Relaxed structures from a DFT study of one Co atom on free-standing graphene with a Stone-Wales defect

They can include metastable forms and reference structures, such as a clean host or a free molecule. Learned potentials proposed many of the starting structures, and made any amorphous part.

A slab (C72Co, net moment 3 μB), relaxed in r2SCAN+rVV10:
73
Lattice="14.7285 0 0 -7.3642 12.7552 0 0 0 14" pbc="T T F"
C 6.646 10.069 5.978
C 5.418 10.771 5.999
C 6.703 8.701 6.109
C 4.204 10.153 6.146
C 7.743 10.91 6.146
C 5.62 12.149 6.17
C 5.475 8.039 6.253
C 7.965 8.088 6.279
C 4.237 8.755 6.264
C 3.037 10.938 6.338
C 7.09 12.213 6.26
C 11.807 0.265 6.43
C 8 6.682 6.445
C 9.143 8.886 6.357
C -5.666 10.344 6.359
C 3.135 12.351 6.438
C 5.523 6.672 6.525
C 3.028 8.114 6.537
C -4.341 8.18 6.518
C 1.798 10.266 6.487
C 9.265 0.323 6.577
C 9.293 1.739 6.636
C 11.816 1.716 6.588
C 10.552 2.428 6.625
C 9.269 4.571 6.631
C 6.775 5.982 6.56
C 9.237 5.992 6.55
C 10.436 6.741 6.578
C -3.134 8.914 6.608
C 1.804 8.855 6.58
C -3.177 10.349 6.63
C 0.578 10.99 6.595
C -4.435 11.079 6.596
C 0.627 12.402 6.631
C 8.053 2.453 6.729
C 8.041 3.87 6.7
C 10.514 3.859 6.664
C 6.804 4.583 6.741
C 11.72 4.593 6.745
C -3.057 6.032 6.715
C -1.893 8.197 6.709
C 0.577 8.179 6.746
C -0.661 8.895 6.705
C -0.672 10.309 6.659
C -1.915 11.028 6.693
C 6.756 0.361 6.76
C 0.349 0.557 6.767
C 6.803 1.771 6.825
C 13.043 2.446 6.796
C 4.311 6.024 6.798
C 3.072 6.738 6.799
C -1.859 6.775 6.791
C -1.883 12.44 6.788
C -4.421 12.509 6.836
C 4.244 0.406 6.933
C -1.763 3.886 6.889
C 5.579 3.906 6.945
C 0.603 6.78 6.935
C 1.784 0.615 7.018
C -0.361 1.826 7.043
C 5.584 2.492 6.985
C 4.356 4.644 7.04
C -0.624 6.078 6.96
C 1.852 6.085 7.033
C 4.343 1.818 7.109
C -0.588 4.67 7.081
C 3.176 2.592 7.33
C 0.662 4.035 7.319
C 3.141 3.995 7.283
C 1.896 4.71 7.276
C 1.953 1.957 7.355
C 0.724 2.662 7.374
Co 13.501 0.091 8.022

A slab (C72Co, net moment 3 μB), relaxed in r2SCAN+rVV10:
73
Lattice="14.7285 0 0 -7.3642 12.7552 0 0 0 14" pbc="T T F"
C 6.636 10.089 5.869
C 5.407 10.794 5.891
C 6.693 8.718 5.983
C 4.193 10.17 6.026
C 5.464 8.052 6.106
C 4.225 8.769 6.121
C 7.726 10.933 6.065
C 5.611 12.168 6.08
C 7.951 8.099 6.164
C 3.024 10.95 6.23
C 7.07 12.235 6.188
C 7.986 6.691 6.321
C 9.126 8.898 6.27
C -5.685 10.355 6.293
C 11.801 0.267 6.382
C 6.761 5.99 6.414
C 9.222 5.999 6.443
C 5.51 6.682 6.365
C 3.015 8.127 6.379
C -4.358 8.19 6.43
C 1.79 8.866 6.438
C 1.784 10.277 6.368
C 3.124 12.358 6.359
C 9.252 0.331 6.496
C 11.8 1.716 6.54
C 9.256 4.577 6.529
C 10.42 6.749 6.482
C -3.152 8.922 6.523
C 0.563 11 6.494
C -4.454 11.082 6.549
C 0.612 12.41 6.542
C 9.28 1.744 6.556
C 10.542 2.431 6.556
C 8.039 2.46 6.629
C 8.026 3.877 6.585
C 10.5 3.865 6.582
C 6.789 4.59 6.599
C -3.073 6.039 6.617
C 4.295 6.031 6.621
C 3.057 6.747 6.622
C -1.91 8.207 6.604
C 0.561 8.19 6.604
C -0.676 8.904 6.59
C -0.688 10.319 6.56
C -3.195 10.356 6.561
C -1.931 11.037 6.615
C 6.74 0.368 6.669
C 6.788 1.779 6.72
C 13.031 2.444 6.744
C 11.706 4.599 6.658
C -1.875 6.785 6.679
C -1.9 12.447 6.705
C 0.295 0.529 6.832
C -1.778 3.892 6.803
C 5.562 3.913 6.789
C -0.639 6.09 6.824
C 0.588 6.788 6.778
C -4.443 12.511 6.8
C 4.225 0.412 6.854
C 5.568 2.501 6.855
C 4.337 4.65 6.86
C 1.838 6.094 6.854
C 1.759 0.607 7.007
C -0.38 1.847 6.973
C 4.326 1.826 6.989
C -0.603 4.68 6.952
C 3.124 4.002 7.099
C 1.881 4.72 7.092
C 1.936 1.963 7.234
C 3.158 2.601 7.174
C 0.707 2.677 7.228
C 0.649 4.051 7.157
Co 6.11 12.72 8.131

A slab (C72Co, net moment 1 μB), relaxed in r2SCAN+rVV10:
73
Lattice="14.7285 0 0 -7.3642 12.7552 0 0 0 14" pbc="T T F"
C 6.645 10.075 5.892
C 5.419 10.784 5.918
C 6.7 8.707 6.011
C 5.473 8.043 6.144
C 4.204 10.158 6.052
C 7.735 10.922 6.059
C 5.627 12.153 6.075
C 7.96 8.09 6.177
C 4.236 8.761 6.16
C 3.032 10.938 6.239
C 7.079 12.223 6.17
C 7.995 6.684 6.334
C 9.137 8.888 6.264
C -5.674 10.347 6.271
C 3.124 12.347 6.341
C 11.81 0.254 6.353
C 6.769 5.983 6.438
C 9.231 5.993 6.441
C 5.519 6.674 6.402
C 3.025 8.117 6.419
C -4.348 8.181 6.421
C 1.793 10.265 6.379
C 9.26 0.321 6.469
C 9.286 1.74 6.524
C 11.807 1.715 6.483
C 10.538 2.431 6.517
C 9.263 4.571 6.516
C 10.43 6.741 6.476
C -3.14 8.913 6.51
C 1.8 8.854 6.465
C -3.181 10.347 6.532
C 0.573 10.99 6.487
C -4.441 11.077 6.504
C 0.621 12.401 6.521
C 6.749 0.36 6.645
C 8.045 2.454 6.609
C 8.034 3.87 6.577
C 10.506 3.858 6.554
C 6.796 4.583 6.612
C 11.717 4.591 6.643
C -3.062 6.029 6.613
C -1.898 8.196 6.605
C 0.572 8.178 6.63
C -0.666 8.894 6.597
C -0.678 10.308 6.551
C -1.92 11.027 6.589
C 0.339 0.539 6.697
C 6.795 1.771 6.703
C 13.045 2.436 6.696
C 4.306 6.023 6.664
C 3.066 6.739 6.668
C -1.864 6.774 6.687
C -1.889 12.438 6.677
C -4.428 12.505 6.738
C 4.237 0.404 6.82
C -1.766 3.887 6.796
C 5.572 3.906 6.809
C 0.599 6.779 6.815
C 1.769 0.607 6.92
C 5.577 2.491 6.853
C 4.349 4.643 6.899
C -0.629 6.077 6.85
C 1.848 6.085 6.9
C -0.363 1.809 6.98
C 4.336 1.817 6.979
C -0.594 4.669 6.978
C 3.135 3.994 7.14
C 1.892 4.708 7.138
C 1.947 1.957 7.23
C 3.169 2.592 7.19
C 0.66 4.033 7.198
C 0.722 2.662 7.263
Co 12.891 0.693 8.108

A slab (C72Co, net moment 1 μB), relaxed in r2SCAN+rVV10:
73
Lattice="14.7285 0 0 -7.3642 12.7552 0 0 0 14" pbc="T T F"
C 4.292 4.62 6.003
C 4.278 6.033 5.956
C 3.046 6.744 5.982
C 5.509 6.728 6.003
C 3.068 3.932 6.107
C 5.521 3.903 6.072
C 1.83 4.638 6.136
C 6.752 4.605 6.091
C 1.816 6.046 6.051
C 6.744 6.022 6.072
C 0.583 6.755 6.136
C 5.492 8.131 6.107
C 3.035 8.159 6.051
C 1.806 8.872 6.137
C 4.262 8.851 6.136
C 5.524 2.491 6.207
C 7.977 3.897 6.218
C -0.639 6.052 6.247
C 7.968 6.724 6.206
C 0.575 8.171 6.167
C 1.803 10.282 6.248
C 6.732 0.364 6.346
C 6.75 1.779 6.274
C 3.094 2.541 6.342
C 7.981 2.481 6.29
C 9.206 4.602 6.289
C 9.198 6.019 6.272
C 10.414 6.742 6.345
C -1.869 6.759 6.314
C 6.71 8.804 6.341
C -0.651 8.878 6.298
C 0.575 10.993 6.316
C 9.185 0.356 6.424
C 4.302 1.799 6.363
C 9.205 1.771 6.423
C 0.613 3.948 6.352
C 10.433 3.896 6.422
C -0.626 4.638 6.362
C 11.648 4.621 6.423
C -3.087 6.039 6.351
C 7.957 8.129 6.362
C -1.88 8.178 6.358
C 4.251 10.25 6.352
C -0.659 10.294 6.359
C 3.033 10.977 6.363
C 0.59 12.408 6.353
C 10.445 2.472 6.524
C -1.848 3.929 6.518
C -4.322 8.159 6.454
C -3.109 8.885 6.498
C -1.885 11.004 6.499
C -1.863 12.417 6.455
C 3.037 12.39 6.519
C 4.286 0.384 6.564
C 9.174 8.85 6.563
C -3.129 10.309 6.639
C 11.664 1.768 6.727
C 0.647 2.576 6.7
C 5.456 10.906 6.701
C 11.627 0.319 6.768
C 1.919 1.909 6.751
C 12.901 2.526 6.767
C 6.67 10.138 6.751
C -5.579 10.225 6.939
C -4.349 11.013 6.92
C -4.281 12.473 6.939
C -0.559 1.936 6.996
C 5.408 12.27 6.997
C 2.005 0.607 7.253
C 7.841 10.714 7.253
C 0.935 0.216 8.044
Co 13.851 0.506 8.036
C 7.645 11.836 8.043

A slab (C72Co, net moment 3 μB), relaxed in r2SCAN+rVV10:
73
Lattice="14.7285 0 0 -7.3642 12.7552 0 0 0 14" pbc="T T F"
C 4.281 4.627 5.937
C 4.269 6.038 5.898
C 3.038 6.749 5.913
C 5.497 6.733 5.937
C 3.056 3.941 6.025
C 5.509 3.911 5.984
C 6.739 4.612 5.985
C 1.827 4.652 6.049
C 6.731 6.028 5.985
C 1.81 6.056 5.966
C 0.576 6.762 6.022
C 5.479 8.137 6.025
C 0.567 8.176 6.04
C 3.024 8.158 5.966
C 4.248 8.846 6.048
C 1.796 8.874 6.021
C 6.74 1.784 6.117
C 5.512 2.497 6.094
C 7.972 2.485 6.1
C 7.969 3.902 6.057
C 9.198 4.607 6.1
C 9.189 6.025 6.118
C -0.648 6.058 6.092
C 7.958 6.732 6.095
C -1.878 6.764 6.138
C -0.661 8.884 6.133
C 1.793 10.286 6.091
C 0.567 10.999 6.137
C 6.725 0.369 6.17
C 9.186 0.358 6.179
C 4.291 1.805 6.24
C 9.201 1.773 6.164
C 3.075 2.541 6.223
C 10.442 2.474 6.205
C -1.85 3.918 6.231
C 10.428 3.899 6.164
C 0.605 3.966 6.203
C -0.636 4.645 6.166
C 11.647 4.62 6.18
C -3.094 6.041 6.159
C 10.406 6.745 6.171
C 7.946 8.136 6.24
C -1.888 8.182 6.178
C 6.701 8.821 6.223
C 4.232 10.247 6.202
C -0.666 10.299 6.177
C 3.022 10.982 6.164
C 0.585 12.413 6.157
C 3.046 12.398 6.23
C 11.655 0.331 6.336
C 11.669 1.766 6.302
C 12.905 2.495 6.337
C -4.33 8.163 6.269
C -3.118 8.889 6.293
C -1.894 11.01 6.292
C -1.871 12.423 6.268
C 4.276 0.386 6.382
C 0.623 2.579 6.429
C 9.167 8.858 6.382
C -3.134 10.313 6.407
C 5.442 10.925 6.428
C -0.58 1.846 6.456
C 5.475 12.333 6.455
C 1.879 1.905 6.551
C 6.654 10.175 6.551
Co 14.566 0.093 6.667
C -5.581 10.245 6.685
C -4.36 11.02 6.652
C -4.299 12.465 6.685
C 1.953 0.569 7.046
C 7.848 10.779 7.046
C 1.127 0.111 8.102
C 7.831 11.723 8.102

A slab (C72Co, net moment 3 μB), relaxed in r2SCAN+rVV10:
73
Lattice="14.7285 0 0 -7.3642 12.7552 0 0 0 14" pbc="T T F"
C 6.633 10.073 6.218
C 5.405 10.783 6.218
C 7.748 10.928 6.198
C 5.587 12.176 6.198
C 7.082 12.268 6.157
C 11.766 0.276 6.414
C 6.693 8.704 6.385
C 4.188 10.15 6.385
C -5.647 10.329 6.414
C 5.47 8.046 6.541
C 7.954 8.082 6.47
C 4.231 8.762 6.541
C 9.14 8.877 6.474
C 3.02 10.931 6.47
C 3.115 12.356 6.474
C 9.242 0.32 6.624
C 11.792 1.691 6.645
C 7.987 6.677 6.627
C -4.347 8.165 6.624
C 1.786 10.257 6.627
C -4.434 11.059 6.645
C 9.272 1.731 6.694
C 10.532 2.414 6.7
C 9.226 5.98 6.689
C 10.426 6.725 6.696
C -3.139 8.897 6.693
C -3.178 10.329 6.7
C 0.563 10.981 6.689
C 0.608 12.393 6.696
C 6.736 0.35 6.818
C 8.031 2.446 6.806
C 10.497 3.843 6.765
C 8.022 3.86 6.815
C 9.255 4.559 6.752
C 11.708 4.572 6.844
C -3.067 6.01 6.818
C 6.763 5.979 6.758
C 5.514 6.671 6.761
C 3.017 8.112 6.761
C -1.9 8.179 6.806
C 1.794 8.847 6.758
C -0.671 8.879 6.815
C -0.682 10.296 6.752
C -1.922 11.014 6.765
C -1.897 12.427 6.844
C 0.285 0.496 6.942
C 6.783 1.762 6.891
C 13.035 2.404 6.896
C 6.788 4.573 6.886
C -1.868 6.757 6.891
C 0.564 8.166 6.886
C -4.438 12.492 6.895
C 4.225 0.391 6.983
C -1.776 3.856 6.983
C 4.296 6.014 6.985
C 3.058 6.729 6.985
C 1.758 0.576 7.1
C -0.382 1.812 7.1
C 5.565 2.478 7.06
C 5.561 3.891 7.058
C -0.639 6.06 7.06
C 0.587 6.763 7.058
C 4.323 1.799 7.163
C -0.606 4.645 7.163
C 4.335 4.625 7.16
C 1.835 6.068 7.16
C 1.931 1.923 7.385
C 0.698 2.635 7.385
C 3.151 2.564 7.367
C 0.642 4.012 7.367
C 3.117 3.968 7.351
C 1.875 4.685 7.351
Co 6.7 11.607 7.843
